Relaxed structures from a DFT study of P on O's site in Ta2O5 (C2/c)

They can include metastable forms and reference structures, such as a clean host or a free molecule. Learned potentials proposed many of the starting structures, and made any amorphous part.

A periodic cell (O49PTa20, atomic moments summing to 0.7 μB), relaxed in r2SCAN:
70
Lattice="6.4114 -7.3006 0.0282 -7.7548 -2.4335 5.341 -5.068 -7.3006 -5.3974" pbc="T T T"
Ta -0.765 -13.409 -4.144
O -5.394 -6.826 -4.058
Ta -3.686 -11.006 -3.961
Ta -3.644 -6.094 -3.961
O -1.787 -14.954 -3.379
O -1.782 -10.064 -3.416
O 2.151 -11.827 -2.91
O -4.271 -9.49 -2.828
O -0.774 -12.405 -2.61
O -7.209 -10.032 -2.595
O -0.776 -7.536 -2.545
O -3.256 -11.813 -2.013
O 3.163 -9.289 -2.028
O -3.296 -6.941 -2.022
Ta -1.44 -10.816 -1.586
O 0.303 -10.077 -1.466
Ta -7.869 -8.517 -1.496
O -6.093 -7.847 -1.442
Ta -1.453 -6.056 -1.423
Ta -4.276 -13.359 -1.278
O -6.044 -12.649 -1.339
Ta 2.093 -10.845 -1.336
Ta -4.31 -8.49 -1.278
O 0.315 -5.351 -1.278
Ta 2.082 -6.101 -1.205
O -2.42 -14.235 -0.702
O -8.839 -11.804 -0.692
O -2.442 -9.423 -0.673
O 3.955 -6.966 -0.654
O -2.591 -4.564 -0.703
P -5.684 -5.171 -0.256
O -4.917 -14.859 -0.167
O -4.968 -9.979 -0.179
O 1.433 -7.602 -0.136
O 1.428 -2.698 -0.094
O -0.942 -12.038 -0.019
O -7.805 -14.328 0.139
O -7.843 -9.44 0.11
O -1.435 -7.036 0.137
O -1.448 -2.227 0.09
O -3.839 -12.431 0.623
O -3.955 -2.761 0.645
O -10.345 -10.069 0.67
O -3.913 -7.686 0.652
O 2.443 -5.233 0.73
Ta -8.49 -10.924 1.213
Ta -8.521 -6.158 1.227
Ta -2.183 -3.705 1.241
O -6.711 -11.638 1.306
Ta -2.077 -8.523 1.274
O -0.383 -4.394 1.332
Ta -4.937 -10.927 1.404
O -0.319 -9.279 1.352
Ta 1.44 -8.55 1.457
O -6.819 -6.921 1.489
Ta -4.983 -6.301 1.589
O -3.104 -10.042 1.979
O -9.533 -7.633 1.981
O -3.148 -5.24 2.008
O -5.616 -9.408 2.504
O 0.777 -7.02 2.542
O -8.501 -5.065 2.719
O -5.636 -4.698 2.654
O -2.099 -7.546 2.833
O -4.627 -2.09 3.35
O -4.59 -6.988 3.55
Ta -2.76 -10.93 3.936
O -0.995 -10.196 4.048
Ta -2.762 -6.049 3.976
Ta -5.648 -3.642 4.126

A periodic cell (O49PTa20, charge +5), relaxed in r2SCAN:
70
Lattice="6.4114 -7.3006 0.0282 -7.7548 -2.4335 5.341 -5.068 -7.3006 -5.3974" pbc="T T T"
Ta -0.677 -13.434 -4.119
O -5.347 -6.832 -4.055
Ta -3.595 -6.036 -4.031
Ta -3.564 -10.917 -3.947
O -1.791 -14.942 -3.397
O -1.77 -10.06 -3.401
O -4.343 -9.461 -2.907
O 2.069 -11.9 -2.823
O -0.755 -12.435 -2.571
O -7.102 -9.907 -2.614
O -0.764 -7.525 -2.608
O 3.092 -9.314 -2.072
O -3.252 -6.925 -2.096
O -3.283 -11.809 -2.05
Ta -1.385 -10.948 -1.472
Ta -7.792 -8.426 -1.471
Ta -1.41 -6.035 -1.495
Ta -4.338 -13.321 -1.352
O -6.138 -12.644 -1.416
Ta 2.235 -10.839 -1.367
Ta -4.204 -8.421 -1.4
O 0.403 -10.33 -1.268
O -6.013 -7.722 -1.311
O 0.36 -5.369 -1.307
Ta 2.037 -6.216 -0.925
O -2.498 -14.217 -0.751
O -8.895 -11.839 -0.75
O -2.503 -9.408 -0.736
O 3.951 -6.951 -0.661
O -2.548 -4.532 -0.686
O -4.987 -14.814 -0.223
O 1.428 -2.732 -0.194
O 1.481 -7.824 -0.148
O -7.903 -14.356 0.04
O -1.429 -11.868 0.129
O -5.086 -9.592 0.148
O -7.825 -9.445 0.083
O -1.345 -7.053 0.054
O -1.562 -2.127 0.052
O -3.805 -7.507 0.518
O -3.989 -12.441 0.562
O -10.345 -10.051 0.593
O 2.443 -5.247 0.71
O -4.126 -3.079 0.795
Ta -2.012 -8.508 1.145
Ta -8.477 -10.949 1.18
O -6.889 -6.893 1.228
Ta -8.566 -6.029 1.152
P -4.65 -4.66 1.244
Ta -1.91 -3.566 1.227
O -6.716 -11.686 1.286
O -0.257 -4.411 1.335
Ta -4.957 -11.022 1.385
O -0.317 -9.311 1.384
Ta -5.363 -7.892 1.5
Ta 1.401 -8.521 1.625
O -9.581 -7.579 1.944
O -3.183 -9.979 2.004
O -3.229 -5.008 1.97
O -5.615 -4.428 2.429
O 0.679 -6.99 2.45
O -5.771 -9.457 2.57
O -2.134 -7.497 2.7
O -8.569 -5.06 2.739
O -4.729 -7.185 3.168
O -4.591 -2.075 3.362
Ta -2.698 -10.818 3.848
Ta -2.807 -6.105 3.873
O -0.963 -10.163 4.059
Ta -5.619 -3.628 4.216

A periodic cell (O49PTa20, charge +4, atomic moments summing to 0.6 μB), relaxed in r2SCAN:
70
Lattice="6.4114 -7.3006 0.0282 -7.7548 -2.4335 5.341 -5.068 -7.3006 -5.3974" pbc="T T T"
Ta -0.685 -13.443 -4.109
Ta -3.595 -10.939 -3.969
O -5.356 -6.84 -4.037
Ta -3.619 -6.008 -3.979
O -1.78 -14.937 -3.389
O -1.769 -10.074 -3.405
O -4.335 -9.44 -2.983
O 2.086 -11.908 -2.742
O -0.751 -12.445 -2.564
O -7.104 -9.9 -2.598
O -0.754 -7.524 -2.581
O -3.292 -11.809 -2.058
O 3.104 -9.283 -2.053
O -3.243 -6.946 -2.065
Ta -1.392 -10.953 -1.471
Ta -1.433 -6.038 -1.472
Ta -4.326 -13.355 -1.38
O -6.124 -12.655 -1.423
Ta -4.226 -8.484 -1.422
Ta -7.79 -8.426 -1.436
Ta 2.243 -10.775 -1.295
O -6.001 -7.734 -1.298
O 0.359 -5.372 -1.334
O 0.392 -10.333 -1.24
Ta 2.025 -6.221 -0.932
O -2.516 -14.224 -0.757
O -2.443 -9.39 -0.758
O -8.874 -11.828 -0.742
O 3.947 -6.955 -0.669
O -2.537 -4.528 -0.673
O -4.996 -14.815 -0.192
O 1.401 -7.774 -0.158
O 1.457 -2.737 -0.209
O -5.003 -9.872 -0.138
O -7.872 -14.354 0.078
O -1.448 -11.879 0.13
O -7.829 -9.462 0.088
O -1.376 -7.035 0.089
O -1.434 -2.105 0.059
O -3.837 -7.659 0.498
O -4.012 -12.473 0.595
O -10.356 -10.043 0.608
O 2.442 -5.264 0.708
O -3.94 -2.82 0.679
Ta -8.481 -10.953 1.213
Ta -1.993 -8.535 1.155
O -6.996 -6.956 1.163
Ta -8.642 -6.013 1.165
Ta -1.96 -3.516 1.216
O -6.717 -11.647 1.349
Ta -4.946 -10.96 1.331
P -4.716 -5.019 1.337
O -0.289 -4.394 1.311
O -0.294 -9.316 1.387
Ta 1.463 -8.601 1.581
Ta -5.325 -7.572 1.611
O -3.143 -10.025 1.961
O -9.591 -7.59 1.965
O -3.231 -5.019 1.966
O -5.613 -4.377 2.418
O -5.645 -9.296 2.482
O 0.716 -7.024 2.455
O -2.194 -7.511 2.699
O -8.552 -5.082 2.763
O -4.732 -7.035 3.342
O -4.572 -2.069 3.372
Ta -2.694 -10.822 3.847
Ta -2.791 -6.094 3.922
O -0.952 -10.153 4.033
Ta -5.609 -3.599 4.231

A periodic cell (O49PTa20, charge +7), relaxed in r2SCAN:
70
Lattice="6.4114 -7.3006 0.0282 -7.7548 -2.4335 5.341 -5.068 -7.3006 -5.3974" pbc="T T T"
Ta -0.739 -13.511 -4.382
O -5.372 -6.812 -4.092
Ta -3.533 -6.31 -4.099
Ta -3.584 -11.018 -4.012
O -1.795 -14.88 -3.375
O -1.666 -10.131 -3.421
O -4.186 -9.444 -2.868
O -7.022 -9.9 -2.599
O -0.887 -7.556 -2.611
O -0.378 -12.522 -2.502
O -3.102 -11.829 -2.065
O 3.128 -9.446 -2.096
O -3.403 -6.848 -2.107
Ta -1.49 -10.704 -1.617
Ta -8.021 -8.595 -1.56
O 0.372 -10.276 -1.382
Ta -1.512 -6.085 -1.444
O 0.262 -5.351 -1.42
O -6.003 -12.536 -1.312
Ta -4.27 -8.506 -1.3
O -6.226 -7.334 -1.292
Ta 1.984 -6.101 -1.256
Ta -4.26 -13.315 -1.199
P -6.382 -5.782 -1.158
Ta 2.215 -10.654 -0.969
O -8.83 -11.785 -0.754
O -2.509 -14.333 -0.688
O -2.483 -9.336 -0.728
O 3.999 -6.99 -0.708
O -2.592 -4.517 -0.685
O -5.052 -5.292 -0.55
O -1.075 -12.331 -0.276
O -5.055 -9.893 -0.236
O 1.426 -7.609 -0.2
O 1.475 -2.786 -0.218
O -4.998 -14.731 -0.047
O -1.476 -2.234 0.05
O -7.785 -9.406 0.101
O -1.46 -7.008 0.131
O -7.836 -14.29 0.153
O -10.329 -10.136 0.498
O -3.722 -12.361 0.587
O -3.937 -7.612 0.616
O 2.49 -5.249 0.653
O -4.001 -2.729 0.726
Ta -8.37 -10.912 1.136
Ta -8.548 -6.215 1.226
O -6.662 -11.679 1.303
O -0.361 -9.223 1.327
Ta -2.108 -8.458 1.312
O -6.681 -6.784 1.297
Ta -1.998 -3.678 1.28
Ta -4.918 -10.874 1.36
O -0.275 -4.416 1.351
Ta 1.322 -8.361 1.499
Ta -4.887 -6.223 1.632
O -3.11 -10.049 1.98
O -9.704 -7.578 1.975
O -3.106 -5.176 1.998
O -5.619 -4.539 2.326
O -5.621 -9.448 2.487
O 0.712 -6.931 2.556
O -8.438 -5.114 2.694
O -2.098 -7.515 2.876
O -4.63 -2.088 3.305
O -4.646 -6.951 3.359
Ta -2.667 -10.974 3.854
O -0.949 -10.23 4.04
Ta -2.651 -6.001 3.99
Ta -5.637 -3.777 4.001

A periodic cell (O49PTa20, charge +6, atomic moments summing to 0.6 μB), relaxed in r2SCAN:
70
Lattice="6.4114 -7.3006 0.0282 -7.7548 -2.4335 5.341 -5.068 -7.3006 -5.3974" pbc="T T T"
Ta -0.676 -13.456 -4.091
O -5.337 -6.841 -4.048
Ta -3.604 -6.017 -4.023
Ta -3.529 -10.921 -3.937
O -1.81 -14.959 -3.394
O -1.753 -10.062 -3.404
O 2.072 -11.861 -2.868
O -4.336 -9.464 -2.913
O -7.129 -9.935 -2.656
O -0.756 -12.443 -2.554
O -0.757 -7.535 -2.598
O 3.121 -9.281 -2.098
O -3.255 -6.908 -2.101
O -3.269 -11.801 -2.041
Ta -1.375 -10.94 -1.463
Ta -7.791 -8.446 -1.489
Ta -1.4 -6.037 -1.518
O -6.124 -12.644 -1.379
Ta 2.26 -10.797 -1.423
Ta -4.206 -8.414 -1.414
O -6.028 -7.739 -1.361
Ta -4.323 -13.307 -1.327
O 0.424 -10.342 -1.273
O 0.368 -5.379 -1.313
Ta 2.043 -6.235 -0.918
O -2.489 -14.231 -0.757
O -8.893 -11.853 -0.748
O -2.502 -9.386 -0.738
O 3.965 -6.949 -0.655
O -2.589 -4.528 -0.676
O -4.972 -14.827 -0.236
O 1.424 -2.741 -0.189
O 1.503 -7.859 -0.147
O -1.552 -2.118 0.028
O -7.873 -14.367 0.094
O -1.418 -11.859 0.133
O -5.082 -9.571 0.137
O -7.828 -9.463 0.074
O -1.351 -7.017 0.061
O -3.834 -7.457 0.513
O -3.967 -12.439 0.563
O -10.345 -10.056 0.611
O 2.453 -5.262 0.718
O -4.214 -3.168 0.767
Ta -2.018 -8.472 1.13
Ta -8.439 -10.957 1.186
O -6.841 -6.859 1.199
Ta -8.541 -6.029 1.151
Ta -1.852 -3.562 1.172
O -6.691 -11.695 1.297
O -0.231 -4.421 1.334
Ta -4.937 -11 1.359
O -0.342 -9.299 1.381
P -4.589 -4.571 1.431
Ta -5.355 -7.894 1.524
Ta 1.354 -8.469 1.651
O -9.567 -7.574 1.944
O -3.184 -9.954 1.996
O -3.218 -5.022 1.994
O 0.652 -6.949 2.442
O -5.68 -4.493 2.45
O -5.771 -9.471 2.572
O -2.142 -7.484 2.709
O -8.559 -5.051 2.731
O -4.724 -7.198 3.194
O -4.607 -2.115 3.326
Ta -2.682 -10.788 3.819
Ta -2.782 -6.133 3.933
O -0.945 -10.149 4.051
Ta -5.622 -3.612 4.294

A periodic cell (O49PTa20, charge -1), relaxed in r2SCAN:
70
Lattice="6.4114 -7.3006 0.0282 -7.7548 -2.4335 5.341 -5.068 -7.3006 -5.3974" pbc="T T T"
O -5.413 -6.783 -4.157
Ta -0.778 -13.402 -4.12
Ta -3.645 -6.092 -4.05
Ta -3.634 -10.999 -4
O -1.792 -14.939 -3.395
O -1.826 -10.041 -3.379
O 2.136 -11.749 -2.913
O -4.437 -9.581 -2.932
O -0.741 -12.415 -2.568
O -7.212 -10.018 -2.57
O -0.709 -7.518 -2.534
O -3.251 -11.807 -2.047
O 3.161 -9.375 -1.914
P -3.455 -6.835 -1.818
Ta -7.939 -8.502 -1.472
O -6.065 -12.603 -1.409
Ta -1.43 -10.922 -1.427
O 0.482 -5.236 -1.413
Ta -4.299 -13.338 -1.315
Ta 2.122 -10.949 -1.259
O 0.352 -10.212 -1.323
Ta -4.483 -8.781 -1.279
O -6.174 -7.883 -1.338
Ta 2.162 -6.067 -1.275
Ta -1.328 -6.003 -1.33
O -2.459 -14.227 -0.717
O -8.855 -11.812 -0.742
O -2.504 -9.471 -0.651
O 3.995 -6.944 -0.679
O -2.377 -4.403 -0.694
O -4.974 -14.804 -0.261
O 1.44 -7.555 -0.164
O -4.913 -5.145 -0.173
O 1.461 -2.722 -0.167
O -5.014 -10.157 -0.047
O -7.854 -14.307 0.099
O -1.411 -11.913 0.113
O -7.9 -9.467 0.108
O -1.375 -7.022 0.192
O -1.404 -2.11 0.189
O -10.372 -10.074 0.61
O -3.928 -12.53 0.673
O 2.483 -5.231 0.684
O -3.951 -2.764 0.675
O -3.994 -7.743 0.782
Ta -8.51 -6.11 1.234
Ta -2.105 -3.655 1.244
Ta -8.547 -10.927 1.259
O -0.352 -9.246 1.319
Ta -2.171 -8.559 1.254
O -6.722 -6.809 1.281
O -0.338 -4.427 1.267
O -6.793 -11.714 1.359
Ta 1.401 -8.535 1.4
Ta -4.948 -6.143 1.403
Ta -5.003 -11.106 1.529
O -9.497 -7.621 1.905
O -3.108 -10.111 2.036
O -3.115 -5.213 1.966
O -5.625 -9.505 2.527
O 0.787 -7.004 2.509
O -5.633 -4.622 2.501
O -2.093 -7.571 2.818
O -8.502 -5.131 2.806
O -4.581 -6.941 3.344
O -4.663 -2.087 3.315
Ta -2.759 -6.058 3.926
Ta -2.723 -10.921 3.962
O -0.96 -10.213 4.032
Ta -5.61 -3.669 4.067

A periodic cell (O49PTa20, charge +1), relaxed in r2SCAN:
70
Lattice="6.4114 -7.3006 0.0282 -7.7548 -2.4335 5.341 -5.068 -7.3006 -5.3974" pbc="T T T"
Ta -0.755 -13.413 -4.125
O -5.393 -6.749 -4.149
Ta -3.605 -6.041 -4.051
Ta -3.606 -10.982 -4.028
O -1.78 -14.954 -3.391
O -1.797 -10.083 -3.4
O -4.309 -9.455 -2.966
O 2.169 -11.689 -2.913
O -7.196 -10.02 -2.554
O -0.748 -12.435 -2.547
O -0.997 -7.551 -2.507
O -3.281 -11.784 -2.038
O 3.157 -9.327 -1.912
P -3.749 -6.565 -1.566
Ta -1.413 -10.947 -1.453
Ta -7.898 -8.495 -1.46
O -6.061 -12.594 -1.393
O 0.458 -5.256 -1.359
Ta -4.281 -13.335 -1.324
Ta 2.196 -10.868 -1.272
O -6.125 -7.913 -1.309
Ta -1.32 -6.017 -1.339
O 0.376 -10.294 -1.245
Ta -4.424 -8.848 -1.247
Ta 2.148 -6.108 -1.236
O -2.479 -14.234 -0.709
O -8.867 -11.8 -0.728
O -2.511 -9.413 -0.704
O 3.994 -6.926 -0.68
O -2.35 -4.406 -0.711
O -4.622 -5.559 -0.532
O -5.047 -14.765 -0.218
O 1.446 -7.595 -0.156
O 1.466 -2.736 -0.219
O -5.133 -10.152 -0.07
O -7.876 -14.295 0.098
O -1.453 -11.892 0.118
O -7.915 -9.455 0.139
O -1.393 -7.022 0.201
O -1.437 -2.103 0.178
O -10.422 -10.054 0.618
O -3.938 -12.511 0.685
O 2.478 -5.229 0.688
O -3.984 -2.849 0.676
O -4.002 -7.784 0.801
Ta -8.577 -10.938 1.224
O -6.701 -6.743 1.246
Ta -8.524 -6.087 1.235
O -0.341 -9.253 1.337
Ta -2.14 -8.555 1.269
O -0.317 -4.383 1.318
Ta -2.083 -3.641 1.256
O -6.828 -11.674 1.437
Ta 1.418 -8.558 1.432
Ta -5.016 -11.085 1.516
Ta -4.913 -6.203 1.483
O -9.499 -7.638 1.923
O -3.114 -5.223 1.944
O -3.127 -10.111 2.015
O -5.604 -4.565 2.394
O -5.649 -9.491 2.536
O 0.78 -7.025 2.523
O -2.105 -7.572 2.834
O -8.514 -5.129 2.811
O -4.616 -6.936 3.304
O -4.639 -2.094 3.329
Ta -2.728 -6.049 3.933
Ta -2.704 -10.894 3.955
O -0.948 -10.203 4.011
Ta -5.608 -3.68 4.024

A periodic cell (O49PTa20, charge +3), relaxed in r2SCAN:
70
Lattice="6.4114 -7.3006 0.0282 -7.7548 -2.4335 5.341 -5.068 -7.3006 -5.3974" pbc="T T T"
Ta -0.709 -13.437 -4.081
Ta -3.638 -11.01 -4.028
O -5.323 -6.755 -3.99
Ta -3.555 -6.008 -4.032
O -1.823 -10.157 -3.449
O -1.779 -14.946 -3.347
O -4.318 -9.5 -2.866
O 2.331 -11.969 -2.658
O -0.723 -12.454 -2.513
O -1.102 -7.869 -2.519
O -7.174 -10.002 -2.407
O -3.279 -11.799 -2.032
O 3.106 -9.388 -1.942
P -2.375 -7.312 -1.748
Ta -1.313 -5.118 -1.681
Ta -1.433 -10.895 -1.574
O -6.11 -12.616 -1.386
O 0.312 -10.157 -1.394
Ta -7.907 -8.458 -1.443
Ta -4.335 -13.276 -1.305
O -6.119 -7.768 -1.345
O 0.506 -5.29 -1.338
Ta -4.493 -8.736 -1.213
Ta 2.198 -6.129 -1.219
Ta 2.014 -10.923 -1.116
O -2.445 -14.155 -0.702
O -8.899 -11.851 -0.728
O -2.48 -9.451 -0.653
O 4.012 -7.005 -0.644
O -2.505 -4.263 -0.53
O -1.701 -6.804 -0.411
O -4.996 -14.83 -0.221
O 1.456 -7.585 -0.154
O -4.953 -5.17 -0.154
O 1.417 -2.71 -0.171
O -5.02 -10.169 -0.129
O -7.838 -14.375 0.098
O -1.384 -11.733 0.145
O -7.887 -9.433 0.17
O -1.435 -2.099 0.295
O -10.409 -10.069 0.626
O -3.955 -12.508 0.683
O -3.972 -7.726 0.651
O 2.493 -5.242 0.696
O -4.013 -2.763 0.737
Ta -8.552 -11.021 1.04
Ta -8.437 -5.926 1.044
O -0.389 -9.13 1.254
Ta -2.237 -8.691 1.265
O -6.741 -6.783 1.266
O -0.379 -4.384 1.323
O -6.814 -11.745 1.355
Ta -4.961 -6.147 1.44
Ta -2.13 -3.634 1.412
Ta -5.054 -11.082 1.525
Ta 1.39 -8.487 1.458
O -9.406 -7.599 1.72
O -3.08 -10.196 2.033
O -3.153 -5.198 2.011
O -5.608 -9.488 2.504
O 0.764 -6.978 2.549
O -5.667 -4.619 2.496
O -2.103 -7.546 2.721
O -8.657 -5.517 2.957
O -4.589 -6.984 3.328
O -4.662 -2.062 3.378
O -1.064 -10.294 3.945
Ta -2.767 -6.145 3.907
Ta -2.82 -11.034 4.03
Ta -5.701 -3.637 4.05

A periodic cell (O49PTa20, atomic moments summing to 0.6 μB), relaxed in r2SCAN:
70
Lattice="6.4114 -7.3006 0.0282 -7.7548 -2.4335 5.341 -5.068 -7.3006 -5.3974" pbc="T T T"
O -5.408 -6.775 -4.156
Ta -0.773 -13.398 -4.116
Ta -3.646 -6.061 -4.115
Ta -3.62 -10.991 -4.019
O -1.783 -14.943 -3.394
O -1.823 -10.036 -3.388
O 2.142 -11.802 -2.885
O -4.401 -9.557 -2.917
O -0.746 -12.411 -2.56
O -7.191 -10.011 -2.551
O -0.808 -7.503 -2.51
O -3.253 -11.789 -2.052
O 3.159 -9.396 -1.91
P -3.45 -6.828 -1.826
Ta -7.927 -8.489 -1.466
O -6.069 -12.593 -1.422
Ta -1.429 -10.92 -1.432
O 0.514 -5.229 -1.406
Ta -4.295 -13.312 -1.345
O 0.356 -10.225 -1.308
O -6.145 -7.861 -1.331
Ta 2.196 -6.083 -1.274
Ta -1.268 -5.967 -1.288
Ta 2.118 -10.963 -1.242
Ta -4.51 -8.845 -1.237
O -2.468 -14.223 -0.725
O -8.858 -11.801 -0.727
O -2.525 -9.442 -0.674
O 4.003 -6.946 -0.677
O -2.374 -4.441 -0.693
O -5.005 -14.782 -0.297
O 1.449 -7.563 -0.167
O -4.871 -5.224 -0.222
O 1.461 -2.713 -0.179
O -5.08 -10.198 -0.049
O -7.855 -14.303 0.1
O -1.436 -11.895 0.115
O -7.9 -9.455 0.118
O -1.369 -7.011 0.21
O -1.417 -2.127 0.18
O -10.388 -10.054 0.613
O -3.944 -12.534 0.671
O 2.487 -5.226 0.687
O -3.955 -2.789 0.676
O -4.005 -7.76 0.765
Ta -8.518 -6.111 1.229
Ta -8.555 -10.915 1.263
O -0.349 -9.243 1.319
Ta -2.164 -8.562 1.261
O -6.725 -6.801 1.276
O -0.33 -4.407 1.275
Ta -2.104 -3.648 1.267
O -6.812 -11.71 1.404
Ta 1.41 -8.536 1.4
Ta -4.947 -6.161 1.406
Ta -5.009 -11.13 1.552
O -9.503 -7.618 1.901
O -3.121 -10.116 2.028
O -3.116 -5.211 1.967
O -5.629 -9.509 2.525
O 0.791 -6.998 2.496
O -5.628 -4.608 2.473
O -2.102 -7.572 2.818
O -8.502 -5.135 2.804
O -4.578 -6.94 3.336
O -4.646 -2.08 3.32
Ta -2.758 -6.051 3.929
Ta -2.711 -10.93 3.957
O -0.955 -10.214 4.03
Ta -5.601 -3.67 4.045

A periodic cell (O49PTa20, charge +2, atomic moments summing to 0.6 μB), relaxed in r2SCAN:
70
Lattice="6.4114 -7.3006 0.0282 -7.7548 -2.4335 5.341 -5.068 -7.3006 -5.3974" pbc="T T T"
Ta -0.73 -13.42 -4.097
Ta -3.574 -5.992 -4.093
Ta -3.604 -10.988 -4.044
O -5.35 -6.738 -4.044
O -1.779 -14.955 -3.393
O -1.804 -10.074 -3.397
O -4.326 -9.447 -2.994
O 2.182 -11.805 -2.84
O -7.195 -10.019 -2.55
O -0.767 -12.425 -2.533
O -0.981 -7.524 -2.519
O -3.294 -11.771 -2.044
O 3.145 -9.343 -1.929
Ta -1.422 -10.916 -1.469
Ta -7.906 -8.497 -1.462
O -6.054 -12.612 -1.374
P -3.772 -6.566 -1.419
Ta -1.278 -5.951 -1.394
Ta -4.265 -13.311 -1.34
O 0.371 -10.287 -1.257
Ta -4.48 -8.889 -1.269
O -6.136 -7.888 -1.34
O 0.486 -5.251 -1.319
Ta 2.191 -10.841 -1.241
Ta 2.175 -6.143 -1.208
O -2.489 -14.227 -0.705
O -8.862 -11.806 -0.719
O -2.55 -9.388 -0.735
O 4.009 -6.93 -0.665
O -2.358 -4.399 -0.713
O -4.641 -5.551 -0.472
O -5.037 -14.828 -0.275
O 1.452 -7.616 -0.162
O 1.463 -2.74 -0.228
O -5.179 -10.197 -0.116
O -7.851 -14.318 0.107
O -1.483 -11.856 0.119
O -7.907 -9.454 0.135
O -1.459 -7.004 0.125
O -1.448 -2.107 0.172
O -10.41 -10.046 0.625
O -3.97 -12.53 0.685
O 2.495 -5.231 0.699
O -3.998 -2.863 0.674
O -4.025 -7.772 0.77
Ta -8.565 -10.934 1.23
Ta -2.153 -8.536 1.247
Ta -8.52 -6.053 1.21
O -0.355 -9.23 1.315
O -6.714 -6.737 1.254
O -0.318 -4.388 1.323
Ta -2.08 -3.652 1.265
Ta 1.408 -8.555 1.447
O -6.816 -11.679 1.465
Ta -5.013 -11.059 1.51
Ta -4.93 -6.205 1.549
O -9.503 -7.628 1.942
O -3.137 -10.1 1.999
O -3.122 -5.221 1.956
O -5.615 -4.554 2.409
O -5.64 -9.472 2.528
O 0.78 -7.011 2.511
O -2.112 -7.558 2.81
O -8.517 -5.125 2.805
O -4.613 -6.946 3.328
O -4.642 -2.088 3.325
Ta -2.722 -6.054 3.95
Ta -2.693 -10.902 3.955
O -0.949 -10.196 4.031
Ta -5.608 -3.673 4.046

A periodic cell (O49PTa20, charge +5), relaxed in r2SCAN:
70
Lattice="6.4114 -7.3006 0.0282 -7.7548 -2.4335 5.341 -5.068 -7.3006 -5.3974" pbc="T T T"
Ta -0.712 -13.449 -4.192
O -5.348 -6.831 -4.135
Ta -3.54 -10.954 -4.03
O -1.767 -14.958 -3.419
O -1.716 -10.098 -3.403
O -4.176 -9.361 -2.923
O -0.738 -12.517 -2.551
O -7.053 -9.922 -2.56
O -1.075 -7.504 -2.581
O -4.473 -5.183 -2.484
O 3.116 -9.457 -2.062
O -3.242 -11.755 -2.046
Ta -1.326 -11.028 -1.511
Ta -7.894 -8.502 -1.492
P -4.804 -6.392 -1.472
O -6.031 -12.561 -1.369
O 0.445 -10.332 -1.36
O -6.007 -7.447 -1.443
Ta -1.28 -5.973 -1.416
Ta -4.253 -13.245 -1.327
O 0.431 -5.322 -1.286
Ta -4.139 -8.821 -1.185
Ta 2.177 -6.196 -1.188
Ta 2.247 -10.797 -1.068
O -2.491 -14.253 -0.707
O -8.831 -11.783 -0.712
O -2.405 -9.428 -0.707
O 3.994 -6.983 -0.689
O -2.477 -4.566 -0.676
O -5.051 -14.818 -0.307
O -5.142 -10.071 -0.24
O 1.447 -7.67 -0.192
O -4.999 -5.429 -0.247
O 1.493 -2.723 -0.225
O -7.811 -14.313 0.135
O -1.424 -11.927 0.114
O -7.833 -9.404 0.105
O -1.488 -7.039 0.08
O -1.486 -2.219 0.087
O -10.362 -10.056 0.534
O -3.967 -12.498 0.636
O -3.981 -7.73 0.708
O 2.498 -5.231 0.685
O -3.988 -2.855 0.675
Ta -11.306 -8.522 1.12
Ta -8.509 -10.953 1.199
Ta -8.508 -6.087 1.173
Ta -2.072 -8.505 1.295
Ta -2.023 -3.687 1.321
O -6.758 -11.633 1.4
Ta -4.964 -10.964 1.428
O -0.315 -9.24 1.371
O -6.746 -6.84 1.357
O -0.263 -4.352 1.362
Ta 1.412 -8.455 1.499
Ta -4.959 -6.269 1.663
O -3.122 -10.09 1.981
O -9.706 -7.615 1.989
O -3.114 -5.206 2.014
O -5.611 -4.577 2.399
O -5.619 -9.447 2.499
O 0.775 -6.957 2.497
O -2.081 -7.536 2.846
O -8.522 -5.166 2.775
O -4.552 -2.064 3.338
O -4.598 -6.972 3.412
Ta -2.666 -10.956 3.907
O -0.942 -10.223 4.014
Ta -2.684 -6.031 3.975
Ta -5.596 -3.693 4.021

A periodic cell (O49PTa20, charge +4, atomic moments summing to 0.7 μB), relaxed in r2SCAN:
70
Lattice="6.4114 -7.3006 0.0282 -7.7548 -2.4335 5.341 -5.068 -7.3006 -5.3974" pbc="T T T"
Ta -0.712 -13.481 -4.14
Ta -3.569 -6.029 -4.065
Ta -3.642 -10.989 -4.006
O -5.334 -6.79 -4.016
O -1.802 -14.951 -3.365
O -1.801 -10.12 -3.417
O -4.308 -9.462 -2.85
O -4.039 -4.767 -2.638
O -0.689 -12.503 -2.52
O -0.986 -7.781 -2.526
O -7.173 -9.992 -2.401
O -3.275 -11.776 -2.018
O 3.094 -9.4 -1.97
Ta -1.306 -5.148 -1.667
Ta -1.376 -11.003 -1.635
Ta -7.975 -8.465 -1.466
P -2.2 -7.641 -1.545
O -6.125 -12.603 -1.39
O 0.333 -10.189 -1.421
O -6.192 -7.712 -1.375
Ta -4.355 -13.268 -1.315
O 0.513 -5.249 -1.334
Ta -4.584 -8.645 -1.232
Ta 2.182 -6.121 -1.216
Ta 2.034 -10.949 -1.113
O -2.282 -9.167 -0.809
O -2.481 -14.155 -0.693
O -8.903 -11.845 -0.729
O 3.997 -7.019 -0.645
O -2.497 -4.299 -0.508
O -1.6 -6.822 -0.358
O -5.027 -14.828 -0.227
O -4.933 -10.125 -0.151
O 1.427 -7.579 -0.167
O 1.415 -2.7 -0.158
O -4.979 -5.168 -0.138
O -7.845 -14.376 0.11
O -1.482 -11.681 0.147
O -7.884 -9.414 0.162
O -1.447 -2.109 0.292
O -10.404 -10.076 0.619
O -3.958 -7.718 0.626
O -3.988 -12.522 0.687
O 2.491 -5.227 0.705
O -4.018 -2.765 0.729
Ta -8.542 -10.998 1.018
Ta -8.482 -5.927 1.042
O -6.803 -11.728 1.306
O -0.406 -9.143 1.267
Ta -2.241 -8.656 1.333
O -6.768 -6.757 1.25
Ta 1.371 -8.492 1.437
O -0.371 -4.369 1.353
Ta -2.133 -3.642 1.425
Ta -5.055 -11.055 1.509
Ta -4.984 -6.139 1.455
O -9.422 -7.66 1.75
O -3.087 -10.184 2.023
O -3.157 -5.204 2.021
O -5.619 -9.475 2.498
O 0.76 -6.978 2.548
O -5.678 -4.623 2.503
O -2.085 -7.554 2.77
O -8.684 -5.536 2.955
O -4.58 -6.99 3.325
O -4.685 -2.064 3.373
O -1.09 -10.302 3.934
Ta -2.788 -6.12 3.932
Ta -2.838 -11.071 4.022
Ta -5.735 -3.639 4.055
